Relaxed point defects in BaCsTa2FO6 (P4/mmm)

Each is one defect in a periodic cell, named by the atoms that it adds and removes. Nearby atoms may have rearranged, and its site needn't be the most stable one. Unless it was free, the lattice is the bulk crystal's, which may come from another functional.

One interstitial Ba atom (Ba9Cs8F8O48Ta16, charge +1, atomic moments summing to 0.8 μB), relaxed in r2SCAN:
89
Lattice="7.7564 7.7564 0 -7.7564 7.7564 0 0 0 11.9029" pbc="T T T"
F -1.933 1.932 0.001
F -5.823 5.822 0.002
F 5.823 5.822 0
F -5.823 9.688 0.001
O -1.941 3.898 2.026
O 1.941 3.898 2.026
O -3.855 5.815 2.014
O 3.856 5.815 2.014
O -3.855 9.694 2.014
O 3.855 9.694 2.014
O -1.94 11.611 2.025
O 1.941 11.611 2.025
O 0 1.908 2.059
O 0 5.816 2.059
O -5.84 7.755 2.069
O -1.935 7.755 2.07
O 1.935 7.754 2.07
O 5.84 7.754 2.068
O 0 9.694 2.059
O 0 13.601 2.057
Ta -5.761 9.748 2.443
Ta 5.761 9.748 2.444
Ta -1.994 13.517 2.444
Ta 1.995 13.517 2.444
Ta -1.921 5.833 2.545
Ta 1.921 5.833 2.545
Ta -1.92 9.675 2.545
Ta 1.921 9.675 2.545
Ba 0.001 15.51 4.116
O -5.843 9.664 4.239
O 5.844 9.664 4.239
O -1.909 13.598 4.239
O 1.909 13.598 4.239
O -1.942 5.812 4.323
O 1.943 5.811 4.323
O -1.94 9.693 4.323
O 1.94 9.693 4.323
Cs -3.878 3.878 5.891
Cs 0 3.923 5.938
Cs 3.879 3.878 5.891
Cs -3.833 7.756 5.938
Cs 0 7.755 5.932
Cs 3.834 7.756 5.939
Cs 0 11.589 5.937
Cs -0.002 0.001 7.332
O -2.027 2.031 7.59
O 2.028 2.03 7.59
O -5.725 5.73 7.591
O 5.725 5.729 7.591
O -1.952 5.806 7.56
O 1.953 5.806 7.56
O -1.953 9.712 7.56
O 1.953 9.712 7.56
Ta -1.931 5.826 9.333
Ta 1.931 5.826 9.333
Ta -1.931 9.688 9.333
Ta 1.931 9.688 9.332
Ta -1.985 1.985 9.367
Ta 1.985 1.985 9.367
Ta -5.771 5.772 9.367
Ta 5.771 5.772 9.367
O 0 1.934 9.76
O 0 5.817 9.798
O -5.821 7.756 9.754
O -1.939 7.757 9.793
O 1.939 7.757 9.793
O 5.821 7.756 9.753
O 0 9.696 9.798
O 0 13.578 9.759
O -1.941 3.894 9.853
O 1.941 3.894 9.853
O -3.863 5.816 9.858
O 3.863 5.815 9.858
O -3.863 9.697 9.858
O 3.863 9.697 9.858
O -1.941 11.62 9.853
O 1.942 11.62 9.853
Ba 0 -0.001 11.838
Ba -3.878 3.877 11.882
Ba 0 3.906 11.884
Ba 3.878 3.877 11.882
F -1.921 5.833 11.881
F 1.922 5.833 11.881
Ba -3.848 7.755 11.884
Ba 0 7.755 11.895
Ba 3.848 7.755 11.884
F -1.921 9.677 11.88
F 1.922 9.677 11.88
Ba 0 11.605 11.884

One interstitial Ta atom (Ba8Cs8F8O48Ta17, charge +5), loosely relaxed in r2SCAN:
89
Lattice="7.7564 7.7564 0 -7.7564 7.7564 0 0 0 11.9029" pbc="T T T"
F -1.968 5.786 0.096
F 1.968 5.792 0.091
F -1.962 9.723 0.091
F 1.97 9.724 0.104
F 1.989 1.988 0.21
F 5.758 9.751 0.24
F -1.992 13.519 0.233
F 1.995 13.512 0.239
O 0.003 1.739 1.925
O -6.014 7.757 1.926
O 6.021 7.758 1.934
O 0.002 13.777 1.931
O 0.001 5.814 2.099
O -1.935 7.755 2.1
O 1.936 7.754 2.106
O -0.002 9.695 2.106
O -3.877 9.655 2.248
O -1.898 3.876 2.285
O 1.903 3.877 2.254
O -3.878 5.859 2.282
O 3.881 5.862 2.278
O 3.88 9.651 2.293
O -1.895 11.636 2.282
O 1.898 11.635 2.295
Ta -2 2 2.417
Ta -5.755 5.755 2.419
Ta -5.758 9.753 2.406
Ta -1.997 13.513 2.418
Ta -1.879 5.875 2.649
Ta 1.882 5.87 2.645
Ta -1.885 9.636 2.645
Ta 1.878 9.633 2.654
Ta -7.75 7.759 3.267
O -1.35 1.361 4.065
O -6.393 6.401 4.067
O -6.385 9.126 4.06
O -1.359 14.151 4.067
O -1.85 5.904 4.407
O 1.855 5.882 4.403
O -1.875 9.609 4.403
O 1.846 9.6 4.412
Cs 0 3.903 5.946
Cs -3.854 7.756 5.946
Cs 3.848 7.751 5.944
Cs -0.006 11.606 5.94
Cs -3.878 3.878 5.959
Cs 3.876 3.876 5.965
Cs -0.003 7.754 6.106
Cs 0.001 0.001 6.673
O 2.029 2.03 7.507
O 5.725 5.727 7.501
O 5.725 9.785 7.498
O 2.029 13.481 7.499
O -1.968 5.792 7.552
O 1.967 5.794 7.555
O -1.965 9.725 7.556
O 1.966 9.726 7.551
Ta -1.973 1.972 9.263
Ta 1.972 1.972 9.272
Ta -5.784 5.782 9.264
Ta -1.937 5.82 9.314
Ta 1.936 5.821 9.317
Ta 5.783 5.782 9.266
Ta -1.936 9.693 9.318
Ta 1.936 9.692 9.313
O -0.002 1.948 9.726
O -5.808 7.753 9.723
O 5.808 7.756 9.722
O 0 13.562 9.725
O -1.945 3.873 9.839
O 1.944 3.875 9.843
O -3.883 5.811 9.842
O -0.001 5.813 9.813
O 3.883 5.813 9.845
O -1.943 7.755 9.811
O 1.944 7.757 9.813
O -3.882 9.7 9.846
O 0.001 9.699 9.815
O 3.882 9.699 9.844
O -1.943 11.639 9.842
O 1.944 11.638 9.842
Ba -7.756 7.755 11.593
Ba -3.877 3.878 11.801
Ba -0.001 3.925 11.818
Ba -3.829 7.754 11.819
Ba 3.83 7.754 11.82
Ba -3.876 11.634 11.807
Ba -0.001 11.585 11.82
Ba 0 7.755 11.877

One interstitial Ta atom (Ba8Cs8F8O48Ta17, charge +4, atomic moments summing to 0.8 μB), loosely relaxed in r2SCAN:
89
Lattice="7.7564 7.7564 0 -7.7564 7.7564 0 0 0 11.9029" pbc="T T T"
F -1.956 5.797 0.07
F 1.957 5.799 0.068
F -1.956 9.712 0.068
F 1.958 9.713 0.074
F 1.981 1.98 0.177
F 5.774 9.738 0.186
F -1.982 13.529 0.184
F 1.982 13.528 0.186
O 0.001 1.779 1.947
O -5.977 7.756 1.949
O 5.978 7.755 1.95
O 0 13.732 1.947
O 0 5.816 2.102
O -1.933 7.755 2.102
O 1.933 7.754 2.103
O -0.001 9.693 2.102
O -1.91 3.886 2.232
O 1.911 3.886 2.226
O -3.868 5.848 2.227
O 3.869 5.848 2.226
O -3.868 9.663 2.221
O 3.869 9.662 2.232
O -1.91 11.624 2.232
O 1.91 11.624 2.237
Ta -1.995 1.993 2.419
Ta 1.994 1.993 2.417
Ta -1.993 13.517 2.42
Ta 1.994 13.516 2.42
Ta -1.889 5.866 2.638
Ta 1.89 5.864 2.637
Ta -1.891 9.644 2.638
Ta 1.888 9.643 2.639
Ta 0 -0.001 3.264
O -1.421 1.423 4.083
O 1.428 1.427 4.084
O -6.333 6.333 4.085
O -1.424 14.086 4.086
O -1.876 5.878 4.4
O 1.877 5.875 4.399
O -1.881 9.63 4.399
O 1.874 9.626 4.401
Cs 0.001 3.886 5.935
Cs -3.871 7.757 5.937
Cs 3.871 7.757 5.935
Cs 0.001 11.627 5.932
Cs -3.879 3.878 5.981
Cs 3.878 3.878 5.984
Cs -0.001 7.756 6.093
Cs 0 -0.001 6.627
O -2.025 2.026 7.523
O 2.025 2.026 7.525
O -5.73 5.731 7.525
O 5.73 5.732 7.525
O -1.969 5.791 7.563
O 1.969 5.792 7.563
O -1.966 9.727 7.563
O 1.967 9.727 7.563
Ta -1.969 1.968 9.289
Ta 1.969 1.968 9.291
Ta -5.788 5.787 9.291
Ta -1.938 5.819 9.327
Ta 1.938 5.819 9.328
Ta 5.788 5.788 9.29
Ta -1.937 9.694 9.328
Ta 1.938 9.694 9.328
O 0 1.947 9.747
O -5.809 7.755 9.744
O 5.809 7.756 9.745
O 0 13.564 9.748
O -1.944 3.875 9.849
O 1.944 3.875 9.848
O 0 5.813 9.816
O -1.943 7.756 9.814
O 1.943 7.757 9.814
O 0 9.699 9.817
O -1.944 11.637 9.85
O -3.881 5.812 9.853
O 3.882 5.812 9.852
O -3.881 9.7 9.851
O 3.882 9.7 9.853
O 1.944 11.637 9.851
Ba -7.756 7.755 11.655
Ba 0.002 3.92 11.835
Ba 3.877 3.876 11.832
Ba -3.836 7.755 11.836
Ba 3.835 7.755 11.837
Ba 0.002 11.59 11.836
Ba 3.877 11.633 11.832
Ba 0.001 7.755 11.884

F in place of one O atom (Ba8Cs8F9O47Ta16, charge +1), loosely relaxed in r2SCAN:
88
Lattice="7.7564 7.7564 0 -7.7564 7.7564 0 0 0 11.9029" pbc="T T T"
F -1.931 1.937 0.008
F -5.817 5.824 0.007
F 1.94 5.806 0.009
F -1.946 9.694 0.006
F 1.939 9.694 0.004
F 1.938 1.938 0.209
O 0.015 1.936 2.103
O -1.934 3.872 2.081
O 1.94 3.86 2.111
O -3.881 5.818 2.079
O 0.003 5.81 2.078
O 3.875 5.81 2.078
O -5.817 7.767 2.106
O -1.943 7.756 2.082
O 1.939 7.757 2.09
O 5.822 7.756 2.082
O -3.892 9.692 2.098
O 0.003 9.693 2.086
O 3.875 9.693 2.085
O -1.944 11.629 2.081
O 1.939 11.628 2.091
O 0.003 13.575 2.078
Ta -5.817 9.692 2.391
Ta -1.939 5.814 2.561
Ta 1.939 5.837 2.56
Ta -1.918 9.693 2.559
Ta 1.939 9.693 2.57
Ta 5.795 9.692 2.559
Ta 1.939 13.549 2.561
Ta -1.939 13.571 2.561
O -1.939 5.812 4.333
O 1.939 5.815 4.332
F -5.813 9.684 4.301
O -1.941 9.691 4.33
O 1.939 9.69 4.342
O 5.815 9.691 4.331
O -1.939 13.568 4.333
O 1.939 13.569 4.332
Cs -0.033 3.911 5.978
Cs -3.845 7.721 5.98
Cs 7.722 7.722 5.979
Cs 0.011 7.768 5.953
Cs 3.867 7.767 5.953
Cs 0.013 11.622 5.953
Cs 3.867 11.621 5.953
Cs -3.844 11.667 5.978
O 1.939 1.941 7.523
O -1.925 1.942 7.567
O -5.817 5.833 7.567
O -1.938 5.819 7.559
O 1.939 5.806 7.566
O 5.818 5.819 7.559
O -1.953 9.698 7.567
O 1.94 9.697 7.562
Ta -1.938 1.939 9.339
Ta 1.939 1.939 9.298
Ta -5.817 5.819 9.339
Ta -1.939 5.818 9.333
Ta 1.939 5.816 9.338
Ta 5.818 5.818 9.333
Ta -1.94 9.696 9.339
Ta 1.939 9.696 9.334
O 0.014 1.938 9.829
O -1.936 3.878 9.816
O 1.939 3.864 9.825
O -3.877 5.819 9.818
O 0 5.814 9.818
O 3.879 5.814 9.818
O -5.817 7.77 9.826
O -1.941 7.756 9.815
O 1.939 7.753 9.812
O 5.82 7.756 9.815
O -3.892 9.695 9.829
O -0.003 9.695 9.814
O 3.881 9.695 9.815
O -1.942 11.635 9.815
O 1.939 11.637 9.812
O 0 13.576 9.818
Ba -0.022 3.898 11.874
F -1.939 5.815 11.895
Ba -3.855 7.733 11.874
Ba 7.734 7.732 11.873
Ba 0.003 7.757 11.893
Ba 3.876 7.757 11.893
Ba 0.003 11.631 11.893
Ba 3.875 11.63 11.893
Ba -3.856 11.654 11.874
F -1.94 13.572 11.895

F in place of one Cs atom (Ba8Cs7F9O48Ta16, charge -2), loosely relaxed in r2SCAN:
88
Lattice="7.7564 7.7564 0 -7.7564 7.7564 0 0 0 11.9029" pbc="T T T"
O -1.939 3.885 1.986
O 1.941 3.88 2.006
O -3.867 5.814 1.985
O 3.866 5.81 1.981
O -3.871 9.691 1.999
O 3.87 9.695 1.996
O -1.942 11.619 1.983
O 1.943 11.624 2.004
O 0.001 1.945 2.077
O 0.001 5.815 2.073
O -5.806 7.752 2.07
O -1.936 7.753 2.078
O 1.938 7.753 2.078
O 5.803 7.753 2.095
O 0.001 9.691 2.073
O 0.001 13.557 2.091
Ta -1.956 1.958 2.5
Ta -5.794 5.8 2.504
Ta -1.941 5.811 2.538
Ta 1.942 5.811 2.54
Ta -5.8 9.705 2.507
Ta -1.941 9.695 2.539
Ta 1.943 9.696 2.543
Ta -1.961 13.548 2.495
O -2.069 2.103 4.249
O -2.105 13.402 4.24
O -5.647 5.703 4.253
O -1.975 5.777 4.299
O 1.97 5.777 4.301
O -1.975 9.724 4.3
O 1.969 9.723 4.303
O -5.684 9.802 4.26
Cs 0.011 3.242 5.946
Cs 3.87 3.876 5.947
Cs -4.424 7.759 5.946
Cs 0.031 7.769 5.946
Cs 4.62 7.76 5.947
Cs 3.857 11.615 5.946
Cs 0.013 12.392 5.948
F 7.618 7.673 5.952
O -2.07 2.108 7.644
O -5.647 5.706 7.639
O -1.975 5.781 7.592
O 1.969 5.78 7.589
O -1.976 9.726 7.591
O 1.969 9.727 7.589
O -5.681 9.809 7.633
O -2.104 13.407 7.651
Ta 1.942 5.812 9.35
Ta 1.942 9.697 9.349
Ta -1.956 1.96 9.391
Ta -5.794 5.802 9.388
Ta -1.941 5.813 9.353
Ta -5.8 9.707 9.385
Ta -1.942 9.696 9.352
Ta -1.961 13.55 9.396
O 0.001 1.946 9.814
O 0.001 5.817 9.818
O -5.806 7.754 9.821
O -1.936 7.754 9.814
O 1.938 7.754 9.814
O 5.803 7.754 9.798
O 0.001 9.691 9.818
O 0.001 13.559 9.801
O -1.939 3.887 9.905
O 1.94 3.881 9.885
O -3.867 5.815 9.906
O 3.866 5.811 9.909
O -3.87 9.693 9.893
O 3.87 9.697 9.896
O -1.941 11.62 9.907
O 1.943 11.626 9.887
Ba 0.002 3.888 11.898
F -1.909 5.844 11.897
F 1.91 5.836 11.897
Ba -3.862 7.755 11.897
Ba 0.001 7.756 11.897
Ba 3.863 7.755 11.897
F -5.836 9.675 11.897
F -1.915 9.662 11.897
F 1.916 9.67 11.896
F 5.836 9.668 11.898
Ba -3.882 11.626 11.897
Ba 0.002 11.615 11.897
Ba 3.879 11.631 11.897
F -1.915 13.595 11.898
F 1.916 13.587 11.898
Ba 0 15.511 11.897

F in place of one Ba atom (Ba7Cs8F9O48Ta16, charge -3), loosely relaxed in r2SCAN:
88
Lattice="7.7564 7.7564 0 -7.7564 7.7564 0 0 0 11.9029" pbc="T T T"
Ba -0.013 3.728 0
Ba 4.259 7.75 0.005
F -5.814 9.695 0
Ba -0.013 11.776 -0.001
F 1.942 13.566 -0.001
F 6.715 7.75 0.074
O -1.939 7.753 2.017
O -1.95 3.903 2.121
O 1.942 3.868 2.085
O -3.884 5.826 2.085
O 0.009 5.819 2.06
O 3.89 5.787 2.096
O 1.962 7.752 2.078
O -3.885 9.678 2.081
O 0.009 9.686 2.061
O 3.89 9.715 2.097
O -1.95 11.601 2.112
O 1.943 11.635 2.086
O -5.795 7.752 2.224
O -0.016 1.994 2.27
O -0.017 13.509 2.269
Ta -1.94 5.817 2.532
Ta 1.96 5.812 2.525
Ta -1.94 9.686 2.53
Ta 1.96 9.692 2.526
Ta 1.915 1.916 2.582
O 5.703 7.751 2.602
Ta -1.93 13.559 2.65
Ta 1.914 13.588 2.582
Ta -1.928 1.942 2.652
O 1.944 5.822 4.311
O -1.923 5.866 4.318
O -1.927 9.637 4.314
O 1.944 9.679 4.312
O -1.975 2.132 4.423
O -5.785 5.796 4.365
O -5.78 9.708 4.365
O -1.975 13.366 4.421
Cs -3.864 7.752 5.946
Cs 0.025 7.752 5.944
Cs 3.925 7.752 5.938
Cs 7.747 7.751 5.948
Cs -3.9 3.914 5.96
Cs 0.012 3.911 5.954
Cs -3.899 11.593 5.962
Cs 0.011 11.593 5.955
O -1.973 2.098 7.49
O -5.791 5.803 7.538
O -5.792 9.707 7.538
O -1.971 13.406 7.492
O 1.936 5.827 7.584
O -1.926 5.877 7.579
O -1.927 9.632 7.577
O 1.943 9.682 7.584
Ta -1.93 1.942 9.266
Ta 1.912 1.916 9.322
Ta -1.931 13.562 9.268
Ta 1.912 13.59 9.322
Ta -1.942 5.821 9.364
Ta 1.955 5.814 9.37
O 5.715 7.752 9.383
Ta -1.941 9.684 9.362
Ta 1.957 9.693 9.369
O -0.017 1.991 9.648
O -0.016 13.512 9.647
O -5.796 7.753 9.682
O -1.952 3.906 9.768
O 1.938 3.869 9.813
O -3.885 5.827 9.814
O 0.005 5.819 9.84
O 3.882 5.788 9.795
O 1.956 7.753 9.818
O -3.886 9.679 9.814
O 0.006 9.687 9.835
O 3.884 9.716 9.8
O -1.951 11.598 9.769
O 1.941 11.636 9.811
O -1.941 7.753 9.882
F -2.071 2.213 11.885
Ba 3.837 3.836 11.899
F -1.94 5.796 11.9
F 1.954 5.801 11.901
Ba -4.007 7.75 11.902
Ba 0.037 7.752 11.9
F -1.938 9.706 11.898
F 1.952 9.705 11.9
Ba 3.834 11.671 11.901
F -2.071 13.292 11.873

F in place of one Ta atom (Ba8Cs8F9O48Ta15, charge -2, atomic moments summing to 1.8 μB), loosely relaxed in r2SCAN:
88
Lattice="7.7564 7.7564 0 -7.7564 7.7564 0 0 0 11.9029" pbc="T T T"
F -1.944 5.816 0
Ba 0.041 3.826 0.095
Ba -7.709 7.798 0.098
Ba -3.931 7.807 0.117
Ba -3.919 11.578 0.096
O -0.209 1.926 1.926
O 1.946 4.073 1.93
O -5.828 7.537 1.964
O 1.941 7.76 2.016
O -3.668 9.698 1.971
O 0.02 9.688 2.011
O 3.864 9.685 2.013
O 1.941 11.609 2.01
O -1.987 3.892 2.112
O -3.862 5.774 2.119
O 3.896 5.849 2.11
O -0.022 5.854 2.109
O -1.901 7.734 2.122
O 5.774 7.731 2.114
O -1.894 11.647 2.12
O -0.022 13.519 2.118
Ta 1.94 9.687 2.508
Ta -1.939 5.809 2.6
Ta 1.936 5.811 2.591
Ta 5.812 5.816 2.603
Ta -1.926 9.689 2.604
Ta 5.812 9.692 2.588
Ta 1.938 13.556 2.605
F 1.668 2.174 3.548
O 1.939 9.688 4.295
O -1.887 1.937 4.385
O 1.932 5.749 4.386
O -5.821 5.842 4.403
O -1.941 5.81 4.381
O 5.811 5.817 4.385
O -1.968 9.689 4.403
O 1.895 2.05 4.908
Cs 0.006 7.772 5.946
Cs 3.873 7.762 5.942
Cs 0.008 11.628 5.946
Cs 3.862 11.627 5.947
Cs -3.845 7.722 5.961
Cs -3.826 11.674 6.032
Cs -0.027 15.481 6.004
Cs -0.084 3.957 6.062
O -5.801 9.68 7.543
O 1.941 9.691 7.532
O -1.957 5.838 7.574
O 1.942 5.847 7.564
O 5.822 5.824 7.567
O -1.919 9.691 7.566
O 5.786 9.69 7.563
O 1.94 13.555 7.565
Ta -5.817 5.817 9.346
Ta 1.939 5.815 9.344
Ta -5.814 9.69 9.333
Ta -1.941 9.692 9.348
Ta 1.939 9.692 9.314
Ta 5.817 9.693 9.344
Ta -1.938 13.573 9.349
Ta -1.946 5.821 9.354
O -0.008 1.936 9.759
O -1.944 3.88 9.795
O 1.939 3.882 9.757
O -3.878 5.812 9.814
O -0.005 5.818 9.802
O 3.882 5.817 9.804
O -5.819 7.746 9.77
O -1.936 7.753 9.81
O 1.939 7.763 9.792
O 5.814 7.751 9.801
O -3.87 9.694 9.774
O 0.011 9.691 9.791
O 3.867 9.692 9.794
O -1.935 11.636 9.797
O 1.939 11.621 9.785
O -0.003 13.568 9.806
F 1.936 1.937 11.629
F 1.94 5.858 11.773
F -1.889 9.693 11.768
F 1.94 9.688 11.832
F 5.768 9.691 11.771
F 1.937 13.518 11.764
Ba -3.87 3.88 11.886
Ba -0.011 7.745 11.887
Ba 3.889 7.743 11.886
Ba -0.008 11.634 11.885
F -1.938 13.567 11.9

F in place of one Ta atom (Ba8Cs8F9O48Ta15, charge -4), loosely relaxed in r2SCAN:
88
Lattice="7.7564 7.7564 0 -7.7564 7.7564 0 0 0 11.9029" pbc="T T T"
Ba -0.01 7.745 0
Ba -0.01 11.646 0.001
Ba 0.049 3.831 0.156
Ba 3.823 3.823 0.178
Ba -7.706 7.805 0.158
Ba -3.935 7.812 0.18
O -0.252 1.939 1.867
O 1.933 4.105 1.921
O -5.824 7.53 1.929
O 1.943 7.777 1.981
O -3.662 9.696 1.957
O 0.024 9.694 1.988
O 3.859 9.694 1.972
O 1.943 11.611 1.983
O -1.998 3.905 2.1
O -3.856 5.767 2.096
O -0.026 5.875 2.097
O 3.901 5.866 2.095
O -1.887 7.734 2.1
O 5.76 7.727 2.101
O -1.886 11.655 2.1
O -0.026 13.515 2.097
Ta 1.939 9.694 2.485
Ta -1.938 1.938 2.562
Ta -5.818 5.825 2.574
Ta -1.94 5.817 2.586
Ta 1.939 5.807 2.572
Ta 5.816 5.815 2.586
Ta -1.948 9.694 2.584
F 1.469 1.967 3.896
O 1.945 9.69 4.279
O -1.913 1.935 4.371
O -5.817 5.836 4.383
O -1.941 5.817 4.372
O 1.94 5.788 4.381
O 5.814 5.812 4.372
O -1.951 9.692 4.392
O 1.908 1.94 5.301
Cs -3.864 3.889 5.934
Cs -0.009 3.878 5.887
Cs 3.886 3.888 5.915
Cs -3.869 7.745 5.913
Cs -0.01 7.741 5.937
Cs 3.892 7.745 5.934
Cs 7.746 7.756 5.881
Cs -0.01 11.649 5.936
O 1.928 9.7 7.517
O -1.934 5.825 7.565
O 1.939 5.83 7.568
O -5.683 9.689 7.639
O -1.943 9.699 7.582
O 5.797 9.698 7.559
O -1.935 13.573 7.565
O 1.938 13.57 7.57
Ta -1.926 1.94 9.342
Ta -1.938 5.819 9.345
Ta 5.819 5.818 9.345
Ta 1.939 9.697 9.304
Ta -5.816 5.827 9.352
Ta 1.94 5.81 9.351
Ta -5.793 9.695 9.403
Ta -1.945 9.697 9.364
O -0.004 1.94 9.768
O -1.944 3.884 9.786
O 1.944 3.895 9.807
O -3.872 5.81 9.795
O -0.003 5.824 9.798
O 3.884 5.827 9.794
O -5.813 7.741 9.813
O -1.93 7.753 9.799
O 1.938 7.769 9.769
O 5.812 7.753 9.786
O 0.01 9.697 9.784
O 3.865 9.697 9.761
O -1.93 11.641 9.799
O 1.937 11.625 9.771
O -0.003 13.569 9.8
O -3.851 9.696 9.863
F 1.93 1.94 11.669
F 1.941 5.891 11.744
F 5.738 9.696 11.714
F 1.941 13.501 11.749
F -1.863 9.696 11.77
F 1.941 9.696 11.802
Ba -3.867 3.891 11.894
F -1.941 5.819 11.876
F 5.816 5.817 11.876
Ba 3.89 7.744 11.894

F in place of one Ta atom (Ba8Cs8F9O48Ta15, charge -1, atomic moments summing to 0.9 μB), loosely relaxed in r2SCAN:
88
Lattice="7.7564 7.7564 0 -7.7564 7.7564 0 0 0 11.9029" pbc="T T T"
Ba 0.031 0.053 0.029
Ba 0.032 3.83 0.02
F -1.94 5.817 0.016
F 5.818 5.817 0.018
Ba -3.911 11.574 0.041
Ba -3.91 7.817 0.053
O -0.206 1.935 1.914
O -3.682 9.699 1.947
O 1.928 4.076 1.992
O -5.851 7.571 2.036
O 1.941 7.774 2.02
O 0.026 9.693 2.013
O 3.85 9.694 2.019
O 1.94 11.617 2.019
O -2.026 3.909 2.098
O 0.032 5.76 2.132
O 3.851 5.76 2.138
O -3.899 5.864 2.149
O -1.845 7.715 2.107
O 5.725 7.718 2.1
O -1.844 11.668 2.102
O 0.031 13.622 2.14
Ta 1.933 9.697 2.525
Ta -1.938 5.81 2.594
Ta 1.94 5.916 2.644
Ta -1.943 9.688 2.581
Ta 5.809 9.696 2.574
Ta -1.94 13.571 2.593
Ta 1.949 13.476 2.654
F 1.658 2.046 3.511
O 1.936 9.693 4.306
O -1.862 1.94 4.365
O -1.933 5.799 4.37
O 5.812 5.814 4.368
O 1.939 5.897 4.429
O -1.992 9.686 4.376
O 1.947 13.48 4.438
O 1.886 1.926 4.863
Cs 3.912 3.926 6.009
Cs -3.83 7.696 6.008
Cs -0.01 7.791 5.979
Cs 3.886 7.782 5.979
Cs -0.015 11.598 5.982
Cs 3.884 11.602 5.988
Cs -0.046 15.433 6.031
Cs -0.048 3.954 6.059
O -5.808 9.684 7.526
O 1.941 9.698 7.531
O -1.952 5.831 7.568
O 5.814 5.817 7.565
O 1.945 5.852 7.562
O -1.925 9.697 7.561
O 5.795 9.693 7.555
O 1.942 13.551 7.567
Ta -5.817 5.817 9.345
Ta -1.944 5.823 9.347
Ta 1.941 5.821 9.34
Ta 5.816 5.817 9.343
Ta -5.815 9.693 9.314
Ta -1.937 9.696 9.34
Ta 1.939 9.697 9.312
Ta 5.813 9.696 9.335
O 1.939 3.883 9.748
O -0.008 1.939 9.753
O -1.939 3.882 9.801
O -3.875 5.818 9.818
O -0.005 5.818 9.803
O 3.883 5.818 9.812
O -5.818 7.752 9.759
O -1.941 7.755 9.813
O 1.939 7.767 9.787
O 5.818 7.753 9.807
O -3.871 9.696 9.764
O 0.01 9.696 9.785
O 3.869 9.696 9.789
O -1.94 11.638 9.808
O 1.939 11.626 9.789
O -0.005 13.573 9.81
F 1.934 1.941 11.629
F 1.939 5.848 11.777
F -1.89 9.696 11.766
F 1.94 9.694 11.842
F 5.772 9.697 11.773
F 1.939 13.554 11.788
Ba -3.876 3.888 11.869
Ba -0.006 7.748 11.869
Ba 3.882 7.747 11.867
Ba -0.003 11.643 11.873

F in place of one Ta atom (Ba8Cs8F9O48Ta15, charge -3, atomic moments summing to 0.9 μB), loosely relaxed in r2SCAN:
88
Lattice="7.7564 7.7564 0 -7.7564 7.7564 0 0 0 11.9029" pbc="T T T"
Ba -0.014 7.745 -0.001
Ba -0.012 11.644 -0.001
Ba 0.05 3.828 0.139
Ba -7.703 7.803 0.142
Ba -3.931 11.578 0.147
Ba -3.936 7.811 0.157
O -0.226 1.934 1.917
O 1.939 4.096 1.927
O -5.822 7.534 1.942
O 1.938 7.771 1.999
O -3.667 9.696 1.956
O 0.016 9.693 2.001
O 3.859 9.693 1.998
O 1.937 11.614 2
O -1.99 3.897 2.109
O -3.857 5.766 2.111
O -0.025 5.864 2.107
O 3.899 5.863 2.108
O -1.893 7.733 2.116
O 5.765 7.732 2.109
O -1.892 11.654 2.114
O -0.026 13.521 2.109
Ta 1.936 9.693 2.498
Ta -1.938 1.936 2.585
Ta -5.82 5.821 2.592
Ta -1.94 5.813 2.598
Ta 1.936 5.809 2.587
Ta 5.815 5.815 2.6
Ta -1.949 9.693 2.597
F 1.685 2.031 3.652
O 1.937 9.69 4.289
O -1.89 1.934 4.389
O -1.936 5.807 4.384
O 1.936 5.764 4.392
O 5.813 5.815 4.386
O -5.822 5.858 4.398
O -1.981 9.693 4.403
O 1.936 1.966 5.033
Cs 0.002 7.765 5.926
Cs 3.875 7.759 5.924
Cs 0.003 11.63 5.925
Cs 3.87 11.629 5.924
Cs -0.047 3.926 5.983
Cs -3.836 7.71 5.964
Cs -3.841 11.67 5.978
Cs -0.025 15.482 5.969
O 1.937 9.697 7.528
O -1.942 5.823 7.57
O 1.939 5.841 7.568
O 5.818 5.821 7.566
O -5.797 9.687 7.572
O -1.925 9.698 7.571
O 5.794 9.696 7.565
O 1.937 13.559 7.569
Ta -1.937 1.939 9.349
Ta 5.817 5.818 9.349
Ta 1.937 9.696 9.313
Ta -5.818 5.821 9.354
Ta -1.942 5.819 9.352
Ta 1.938 5.814 9.352
Ta -5.814 9.694 9.359
Ta -1.945 9.696 9.354
O -0.01 1.939 9.77
O -1.946 3.882 9.794
O 1.939 3.888 9.769
O -3.876 5.812 9.801
O -0.005 5.822 9.8
O 3.882 5.822 9.798
O -5.819 7.746 9.777
O -1.935 7.753 9.798
O 1.937 7.768 9.78
O 5.811 7.753 9.794
O -3.868 9.696 9.787
O 0.01 9.696 9.786
O 3.865 9.695 9.783
O -1.935 11.639 9.795
O 1.937 11.623 9.78
O -0.006 13.569 9.8
F 1.935 1.939 11.638
F 1.939 5.877 11.752
F -1.883 9.696 11.758
F 1.937 9.694 11.82
F 5.755 9.694 11.751
F 1.937 13.512 11.754
Ba -3.871 3.889 11.9
F -1.943 5.818 11.893
F 5.815 5.815 11.89
Ba 3.887 7.744 11.898
